Relaxed structures: Pnma Ir2Si(001) on I4/mcm CsN3(100)

5 cells of Ir2Si(001) on 2 of CsN3(100), with [1-10] along [010]; the film is strained by +3.5% and −4.3% in the plane and +1.2% along its normal. The learned potential PET-MAD placed the film on the substrate, for up to three pairs of terminations. DFT then relaxed up to 6 Å on each side of the interface, with the rest of the substrate held and the rest of the film rigid, and the same atoms of each slab alone.

The interface (24 Cs, 80 Ir, 72 N and 40 Si atoms), relaxed in r2SCAN+rVV10:
216
Lattice="6.4965 0 0 0 15.9535 0 0 0 48" pbc="T T F"
N 5.589 3.95 7.184
N 0.905 7.937 7.159
N 5.589 11.926 7.184
N 0.905 15.914 7.159
Cs 3.238 1.973 7.787
Cs 3.262 5.966 7.787
Cs 3.238 9.949 7.787
Cs 3.262 13.943 7.787
N 0.013 3.966 7.903
N 6.492 7.958 7.893
N 0.013 11.942 7.903
N 6.492 15.935 7.893
N 5.571 0.003 8.636
N 0.946 3.984 8.63
N 5.571 7.979 8.636
N 0.946 11.96 8.63
N 4.046 3.973 10.196
N 2.45 7.955 10.197
N 4.046 11.95 10.196
N 2.45 15.931 10.197
Cs 0 1.989 11.04
N 3.229 3.981 11.042
Cs 6.493 5.977 11.037
N 3.268 7.966 11.042
Cs 0 9.966 11.04
N 3.229 11.957 11.042
Cs 6.493 13.954 11.037
N 3.268 15.942 11.042
N 4.085 0 11.886
N 2.411 3.988 11.886
N 4.085 7.977 11.886
N 2.411 11.965 11.886
N 0.837 0 13.46
N 5.659 3.988 13.46
N 0.837 7.977 13.46
N 5.659 11.965 13.46
N 0 0 14.298
Cs 3.248 1.994 14.298
N 0 3.988 14.298
Cs 3.248 5.983 14.298
N 0 7.977 14.298
Cs 3.248 9.971 14.298
N 0 11.965 14.298
Cs 3.248 13.959 14.298
N 5.659 0 15.135
N 0.837 3.988 15.135
N 5.659 7.977 15.135
N 0.837 11.965 15.135
N 2.411 0 16.709
N 4.085 3.988 16.709
N 2.411 7.977 16.709
N 4.085 11.965 16.709
N 3.248 0 17.546
Cs 0 1.994 17.546
N 3.248 3.988 17.546
Cs 0 5.983 17.546
N 3.248 7.977 17.546
Cs 0 9.971 17.546
N 3.248 11.965 17.546
Cs 0 13.959 17.546
N 4.085 0 18.383
N 2.411 3.988 18.383
N 4.085 7.977 18.383
N 2.411 11.965 18.383
N 0.837 0 19.957
N 5.659 3.988 19.957
N 0.837 7.977 19.957
N 5.659 11.965 19.957
N 6.471 0.043 20.758
Cs 3.231 2.003 20.77
N 0.017 4.008 20.768
N 6.481 7.965 20.77
N 0.021 11.986 20.765
Cs 3.274 13.966 20.832
Cs 3.219 5.991 20.895
Cs 3.243 9.984 20.894
N 5.611 0.088 21.56
N 0.869 4.027 21.58
N 5.628 7.954 21.583
N 0.875 12.006 21.575
N 2.564 0.078 23.247
N 3.95 3.726 23.352
N 2.483 8.078 23.539
N 3.911 12.032 23.526
Cs 0.102 2.028 23.918
Cs 0.028 14.116 23.903
Cs 6.277 5.907 23.979
Cs 6.432 10.032 23.97
N 3.182 4.21 24.099
N 3.375 15.875 24.082
N 3.351 7.998 24.328
N 2.991 12.114 24.253
N 2.4 4.724 24.82
N 2.028 12.216 24.927
N 4.206 15.713 24.909
N 4.275 7.862 25.051
Ir 2.6 5.393 26.847
Ir 5.12 8.565 26.852
Ir 1.297 11.662 26.867
Ir 3.758 14.874 26.852
Si 1.999 0.461 27.112
Ir 0.087 2.051 27.136
Si 4.795 3.585 27.131
Si 0.769 6.812 27.161
Si 3.314 10.043 27.164
Si 5.949 13.122 27.16
Ir 2.615 2.793 27.694
Ir 5.139 5.88 27.713
Ir 1.191 9.053 27.741
Ir 6.349 15.402 27.721
Ir 3.825 12.315 27.804
Ir 4.402 1.119 28.491
Ir 0.579 4.343 28.501
Ir 3.144 7.494 28.493
Ir 5.746 10.699 28.451
Ir 1.827 13.913 28.485
Si 2.696 5.231 29.298
Si 5.259 8.432 29.305
Si 1.374 11.628 29.303
Si 3.973 14.81 29.295
Si 0.035 2.07 29.44
Ir 1.856 0.561 29.534
Ir 4.526 3.747 29.575
Ir 0.604 6.964 29.573
Ir 3.2 10.111 29.569
Ir 5.787 13.296 29.573
Ir 1.963 3.167 30.667
Ir 4.557 6.356 30.674
Ir 0.646 9.564 30.661
Ir 3.247 12.737 30.671
Ir 5.837 15.924 30.675
Si 3.78 1.649 30.819
Si 6.401 4.863 30.832
Si 2.487 8.049 30.837
Si 5.09 11.222 30.823
Si 1.19 14.431 30.823
Ir 2.017 5.776 31.636
Ir 4.615 8.961 31.649
Ir 0.716 12.157 31.643
Ir 3.305 15.345 31.626
Ir 5.907 2.589 31.676
Ir 1.355 0.994 32.398
Ir 3.954 4.184 32.398
Ir 0.056 7.375 32.398
Ir 2.655 10.566 32.398
Ir 5.253 13.757 32.398
Si 5.734 0.061 33.186
Si 1.836 3.251 33.186
Si 4.435 6.442 33.186
Si 0.537 9.633 33.186
Si 3.135 12.823 33.186
Ir 3.913 1.557 33.347
Ir 0.016 4.748 33.347
Ir 2.614 7.939 33.347
Ir 5.213 11.129 33.347
Ir 1.315 14.32 33.347
Ir 6.441 2.147 34.538
Ir 2.543 5.337 34.538
Ir 5.142 8.528 34.538
Ir 1.244 11.719 34.538
Ir 3.842 14.909 34.538
Si 2.024 0.451 34.698
Si 4.623 3.642 34.698
Si 0.725 6.832 34.698
Si 3.324 10.023 34.698
Si 5.922 13.214 34.698
Ir 2.505 2.708 35.486
Ir 5.104 5.899 35.486
Ir 1.206 9.089 35.486
Ir 3.804 12.28 35.486
Ir 6.403 15.471 35.486
Ir 4.449 1.118 36.222
Ir 0.551 4.309 36.222
Ir 3.149 7.5 36.222
Ir 5.748 10.69 36.222
Ir 1.85 13.881 36.222
Si 0.062 2.048 37.05
Si 2.661 5.239 37.05
Si 5.26 8.43 37.05
Si 1.362 11.62 37.05
Si 3.96 14.811 37.05
Ir 1.899 0.543 37.212
Ir 4.497 3.734 37.212
Ir 0.6 6.925 37.212
Ir 3.198 10.115 37.212
Ir 5.797 13.306 37.212
Ir 1.953 3.158 38.319
Ir 4.551 6.348 38.319
Ir 0.653 9.539 38.319
Ir 3.252 12.73 38.319
Ir 5.851 15.92 38.319
Si 3.8 1.645 38.497
Si 6.398 4.836 38.497
Si 2.501 8.027 38.497
Si 5.099 11.217 38.497
Si 1.201 14.408 38.497
Ir 5.928 2.562 39.387
Ir 2.03 5.753 39.387
Ir 4.629 8.944 39.387
Ir 0.731 12.134 39.387
Ir 3.329 15.325 39.387
Ir 1.334 1.005 40.142
Ir 3.932 4.196 40.142
Ir 0.035 7.386 40.142
Ir 2.633 10.577 40.142
Ir 5.232 13.768 40.142
Si 5.632 0.144 40.769
Ir 3.785 1.657 40.836
Si 1.734 3.335 40.769
Ir 6.384 4.848 40.836
Si 4.332 6.526 40.769
Ir 2.486 8.039 40.836
Si 0.435 9.716 40.769
Ir 5.085 11.229 40.836
Si 3.033 12.907 40.769
Ir 1.187 14.42 40.836

The strained slab of Pnma Ir2Si(001) alone (80 Ir and 40 Si atoms), relaxed in r2SCAN+rVV10:
120
Lattice="6.4965 0 0 0 15.9535 0 0 0 26.88" pbc="T T F"
Ir 6.48 2.126 6.517
Ir 2.582 5.317 6.516
Ir 5.18 8.508 6.517
Ir 1.282 11.698 6.517
Ir 3.881 14.889 6.517
Si 2.049 0.438 6.593
Si 4.648 3.628 6.593
Si 0.749 6.819 6.592
Si 3.348 10.01 6.593
Si 5.947 13.201 6.593
Ir 2.503 2.723 7.23
Ir 5.101 5.913 7.23
Ir 1.204 9.104 7.23
Ir 3.802 12.295 7.23
Ir 6.401 15.485 7.23
Ir 4.415 1.157 7.995
Ir 0.517 4.348 7.996
Ir 3.116 7.538 7.996
Ir 5.714 10.729 7.995
Ir 1.817 13.919 7.996
Si 0.044 2.076 8.859
Si 2.643 5.266 8.859
Si 5.242 8.457 8.859
Si 1.344 11.648 8.859
Si 3.942 14.838 8.859
Ir 1.88 0.57 9.067
Ir 4.479 3.761 9.067
Ir 0.581 6.952 9.067
Ir 3.179 10.142 9.067
Ir 5.778 13.333 9.067
Ir 5.825 -0.001 10.172
Ir 1.927 3.189 10.172
Ir 4.526 6.38 10.172
Ir 0.628 9.571 10.172
Ir 3.227 12.761 10.172
Si 3.766 1.684 10.319
Si 6.365 4.875 10.319
Si 2.467 8.066 10.319
Si 5.066 11.256 10.319
Si 1.168 14.447 10.319
Ir 5.888 2.607 11.158
Ir 1.99 5.797 11.158
Ir 4.589 8.988 11.158
Ir 0.691 12.179 11.158
Ir 3.29 15.369 11.158
Ir 1.335 1.014 11.9
Ir 3.934 4.205 11.9
Ir 0.036 7.395 11.9
Ir 2.635 10.586 11.9
Ir 5.233 13.777 11.9
Si 5.714 0.081 12.687
Si 1.816 3.272 12.687
Si 4.415 6.462 12.687
Si 0.517 9.653 12.687
Si 3.116 12.844 12.687
Ir 3.894 1.577 12.849
Ir 6.492 4.768 12.849
Ir 2.594 7.959 12.849
Ir 5.193 11.15 12.849
Ir 1.295 14.34 12.849
Ir 6.421 2.167 14.04
Ir 2.523 5.358 14.04
Ir 5.122 8.548 14.04
Ir 1.224 11.739 14.04
Ir 3.823 14.93 14.04
Si 2.005 0.471 14.199
Si 4.603 3.662 14.199
Si 0.705 6.852 14.199
Si 3.304 10.043 14.199
Si 5.902 13.234 14.199
Ir 2.485 2.728 14.988
Ir 5.084 5.919 14.988
Ir 1.186 9.11 14.988
Ir 3.785 12.3 14.988
Ir 6.383 15.491 14.988
Ir 4.429 1.138 15.723
Ir 0.531 4.329 15.723
Ir 3.13 7.52 15.723
Ir 5.728 10.71 15.723
Ir 1.83 13.901 15.723
Si 0.043 2.068 16.552
Si 2.641 5.259 16.552
Si 5.24 8.45 16.552
Si 1.342 11.641 16.552
Si 3.941 14.831 16.552
Ir 1.879 0.564 16.713
Ir 4.478 3.754 16.713
Ir 0.58 6.945 16.713
Ir 3.178 10.136 16.713
Ir 5.777 13.326 16.713
Ir 1.933 3.178 17.82
Ir 4.532 6.368 17.82
Ir 0.634 9.559 17.82
Ir 3.232 12.75 17.82
Ir 5.831 15.94 17.82
Si 3.78 1.665 17.998
Si 6.379 4.856 17.998
Si 2.481 8.047 17.998
Si 5.079 11.237 17.998
Si 1.181 14.428 17.998
Ir 5.908 2.583 18.888
Ir 2.01 5.773 18.888
Ir 4.609 8.964 18.888
Ir 0.711 12.155 18.888
Ir 3.31 15.345 18.888
Ir 1.314 1.025 19.643
Ir 3.913 4.216 19.643
Ir 0.015 7.407 19.643
Ir 2.613 10.597 19.643
Ir 5.212 13.788 19.643
Si 5.612 0.165 20.27
Ir 3.766 1.678 20.337
Si 1.714 3.355 20.27
Ir 6.364 4.868 20.337
Si 4.313 6.546 20.27
Ir 2.466 8.059 20.337
Si 0.415 9.737 20.27
Ir 5.065 11.25 20.337
Si 3.014 12.927 20.27
Ir 1.167 14.44 20.337
